Relaxed surfaces of Mn2LiAl (F-43m)

Miller indices refer to the conventional cell with roughly a = 5.9 Å. A slab's termination, or an adsorbate's site, needn't be the most stable one. Unless it was free, the lattice is the bulk crystal's, which may come from another functional.

A (110) slab (5 Al, 5 Li and 10 Mn atoms, net moment 0.4 μB), relaxed in r2SCAN:
20
Lattice="4.2965 0 0 0 6.0762 0 0 0 22.873" pbc="T T F"
Li 0 3.026 6.803
Mn 0 0.051 7.119
Mn 2.148 1.405 7.319
Al 2.148 4.686 7.298
Mn 2.148 3.022 9.249
Mn 0 4.509 9.194
Al 0 1.543 9.265
Li 2.148 6.068 9.449
Mn 2.148 1.567 11.436
Li 0 3.048 11.436
Al 2.148 4.492 11.436
Mn 0 6.065 11.436
Li 2.148 6.068 13.424
Al 0 1.543 13.608
Mn 2.148 3.022 13.624
Mn 0 4.509 13.679
Mn 2.148 1.405 15.554
Al 2.148 4.686 15.575
Mn 0 0.051 15.754
Li 0 3.026 16.07

A (111) slab (3 Al, 3 Li and 6 Mn atoms, net moment 0.2 μB), relaxed in r2SCAN with the first 4 atoms held:
12
Lattice="4.2965 0 0 -2.1482 3.7209 0 0 0 23.9272" pbc="T T F"
Mn 0 0 10.648
Mn 0 2.481 11.525
Al 2.148 1.24 12.402
Li 0 0 13.279
Mn 2.148 1.24 7.294
Mn 0 0 8.031
Al 0 2.481 8.836
Li 2.148 1.24 9.825
Mn 0 2.481 14.286
Mn 2.148 1.24 15.096
Al 0 0 15.757
Li 0 2.481 17.01

A (331) slab (8 Al, 8 Li and 16 Mn atoms, net moment 0.7 μB), relaxed in r2SCAN with the first 12 atoms held:
32
Lattice="4.2965 0 0 2.1482 9.364 0 0 0 25.0832" pbc="T T F"
Mn 4.296 6.9 10.625
Al 2.148 5.421 10.973
Li 4.296 3.943 11.322
Mn 2.148 2.464 11.67
Mn 4.296 0.986 12.019
Al 4.296 8.871 12.367
Li 2.148 7.393 12.716
Mn 4.296 5.914 13.064
Mn 2.148 4.436 13.413
Al 4.296 2.957 13.761
Li 2.148 1.479 14.11
Mn 0 0 14.458
Li 4.296 3.096 6.943
Mn 2.148 1.392 7.635
Mn 4.296 0.058 7.803
Li 2.148 6.311 8.163
Al 4.296 8.032 8.312
Mn 2.148 3.504 9.106
Mn 4.296 4.935 9.078
Al 4.296 2.031 9.53
Li 2.148 0.529 10.048
Mn 2.148 8.309 10.196
Mn 4.296 7.88 14.822
Al 2.148 6.436 15.174
Li 4.296 4.887 15.361
Mn 2.148 3.377 16.103
Mn 4.296 1.964 16.19
Al 2.148 0.542 16.398
Mn 4.296 6.774 17.099
Li 2.148 8.441 17.168
Mn 2.148 5.525 17.642
Al 4.296 4.075 17.737

A (100) slab (4 Al, 4 Li and 8 Mn atoms, net moment 0.7 μB), relaxed in r2SCAN with the first 8 atoms held:
16
Lattice="4.2965 0 0 0 4.2965 0 0 0 24.9133" pbc="T T F"
Mn 2.148 0 10.178
Al 0 2.148 10.178
Mn 0 0 11.697
Li 2.148 2.148 11.697
Al 2.148 0 13.216
Mn 0 2.148 13.216
Li 0 0 14.735
Mn 2.148 2.148 14.735
Al 2.148 0 7.222
Mn 0 2.148 7.189
Mn 2.148 2.148 8.633
Li 0 0 8.692
Mn 2.148 0 16.236
Al 0 2.148 16.259
Mn 0 0 17.789
Li 2.148 2.148 18.099

A (221) slab (11 Al, 11 Li and 22 Mn atoms, net moment 0.8 μB), relaxed in r2SCAN with the first 20 atoms held:
44
Lattice="4.2965 0 0 0 12.8895 0 0 0 25.926" pbc="T T F"
Al 2.148 5.729 10.684
Mn 0 12.173 10.684
Li 0 4.296 11.191
Mn 2.148 10.741 11.191
Mn 2.148 2.864 11.697
Al 0 9.309 11.697
Mn 0 1.432 12.203
Li 2.148 7.877 12.203
Al 2.148 0 12.71
Mn 0 6.445 12.71
Mn 2.148 5.013 13.216
Li 0 11.457 13.216
Al 0 3.58 13.722
Mn 2.148 10.025 13.722
Li 2.148 2.148 14.229
Mn 0 8.593 14.229
Mn 0 0.716 14.735
Al 2.148 7.161 14.735
Li 0 5.729 15.242
Mn 2.148 12.173 15.242
Li 0 2.977 6.917
Mn 2.148 1.368 7.804
Li 2.148 6.525 7.946
Mn 0 0.062 8.124
Mn 0 4.987 8.843
Al 2.148 11.641 8.785
Li 0 9.941 8.888
Mn 2.148 3.631 9.016
Al 0 2.21 9.624
Mn 2.148 8.612 9.867
Mn 0 7.203 10.071
Li 2.148 0.787 10.296
Al 0 10.777 15.762
Mn 2.148 4.24 15.926
Li 2.148 9.256 16.114
Mn 0 2.847 16.236
Al 2.148 1.467 16.599
Mn 0 7.838 17.029
Mn 2.148 6.446 17.29
Li 0 0.105 17.533
Al 0 5.036 17.613
Mn 2.148 11.331 17.626
Mn 0 10.152 18.307
Al 2.148 8.721 18.563
